Relaxed structures: Cd0.125Mg0.875S0.625Se0.375/In0.625Al0.375As0.5625P0.4375 on InP(110)

Each layer is strained to the substrate's lattice, and an alloy is one quasirandom cell.

A superlattice of the two layers (Al12As18Cd4In20Mg28P14S20Se12), relaxed in r2SCAN:
128
Lattice="8.3226 0 0 0 11.77 0 0 0 32.5089" pbc="T T T"
S 2.042 4.228 0.945
Mg 0.008 5.68 0.925
Cd 4.145 5.778 0.852
S 2.077 10.265 0.9
Mg 0.077 0.036 0.992
Mg 4.084 0.054 0.955
S 6.269 4.246 0.958
Se 6.244 10.375 1.051
Mg 6.242 2.72 2.925
Mg 2.06 8.783 2.901
S 0.031 1.413 3.037
S 4.125 1.42 3.025
Mg 2.074 2.815 3.007
Se 0.022 7.217 2.995
Se 4.149 7.323 3.011
Mg 6.271 8.736 3.021
Mg 0.007 0 5.044
S 2.019 4.235 5.026
Se 6.307 4.233 5.002
Se 2.073 10.248 5.004
Mg 4.154 11.765 5.04
Mg 0.073 5.749 5.099
Cd 4.11 5.713 5.088
Se 6.25 10.263 5.064
Mg 2.07 2.8 7.027
Mg 6.263 8.619 7.046
S 0.024 1.405 7.051
S 4.136 1.419 7.053
Mg 6.25 2.725 7.069
S 0.023 7.227 7.072
S 4.145 7.332 7.061
Mg 2.064 8.684 7.064
S 2.02 4.235 9.021
S 6.307 4.23 8.996
Mg 0.004 5.678 9.006
Cd 4.165 5.651 8.993
S 2.073 10.261 8.97
Se 6.249 10.271 9.016
Mg 0.071 11.706 9.018
Mg 4.089 11.706 9.03
Mg 6.251 2.729 10.94
Mg 2.052 8.814 10.943
S 0.024 1.394 11.002
S 4.134 1.411 11.021
Mg 2.066 2.816 11.04
Se 4.141 7.338 11.023
Se 0.027 7.229 11.074
Mg 6.274 8.746 11.057
Mg 0 0.004 13.034
Se 6.305 4.241 12.998
Se 2.075 10.262 13.04
Mg 4.162 0.012 13.07
S 2.018 4.234 13.061
Cd 4.111 5.696 13.086
Se 6.25 10.26 13.103
Mg 0.065 5.72 13.164
S 0.005 1.478 14.998
S 4.153 1.509 15.048
Mg 2.077 8.623 15.038
Mg 6.259 2.83 15.125
Mg 2.059 2.875 15.119
S 4.164 7.31 15.074
Mg 6.255 8.67 15.14
S 0.012 7.171 15.21
P 6.351 4.5 17.015
As 2.085 10.28 16.996
P 6.229 10.353 17.013
In 8.306 0.003 17.119
P 1.974 4.431 17.135
Al 0.012 5.813 17.145
In 4.166 0.05 17.204
In 4.152 5.786 17.152
As 0.101 1.662 19.125
P 4.059 1.736 19.128
Al 2.088 3.111 19.112
In 6.292 8.946 19.121
In 6.237 3.128 19.154
As 8.309 7.242 19.171
As 4.172 7.431 19.159
In 2.027 8.903 19.203
As 6.227 10.483 21.237
In 0.033 0.213 21.31
In 4.117 0.281 21.26
As 1.988 4.398 21.251
Al 0.027 5.917 21.265
In 4.121 5.954 21.3
As 6.323 4.524 21.381
As 2.088 10.363 21.385
P 4.161 1.834 23.315
P 8.317 1.784 23.318
Al 2.05 3.061 23.349
As 0.105 7.35 23.297
P 4.059 7.513 23.305
Al 2.103 8.847 23.317
In 6.229 8.882 23.313
Al 6.269 3.071 23.355
P 6.328 4.525 25.235
In 8.311 0.144 25.271
In 4.159 0.2 25.308
P 1.99 4.424 25.324
Al 0.025 5.837 25.283
In 4.128 5.884 25.259
As 2.082 10.345 25.251
P 6.23 10.463 25.311
Al 2.095 3.094 27.333
As 8.311 7.215 27.346
In 6.292 8.925 27.333
As 0.104 1.663 27.393
P 4.058 1.737 27.363
In 6.233 3.125 27.391
As 4.181 7.396 27.378
In 2.039 8.871 27.42
As 6.23 10.496 29.43
In 4.115 0.287 29.478
As 1.988 4.401 29.458
Al 0.038 5.933 29.462
In 4.115 5.954 29.539
In 0.04 0.221 29.576
As 6.33 4.525 29.634
As 2.095 10.368 29.587
In 6.24 8.79 31.397
Al 2.06 2.965 31.491
Al 6.26 2.958 31.535
As 0.136 7.369 31.457
P 4.041 7.516 31.54
Al 2.1 8.873 31.519
P 0.008 1.714 31.628
P 4.151 1.749 31.572
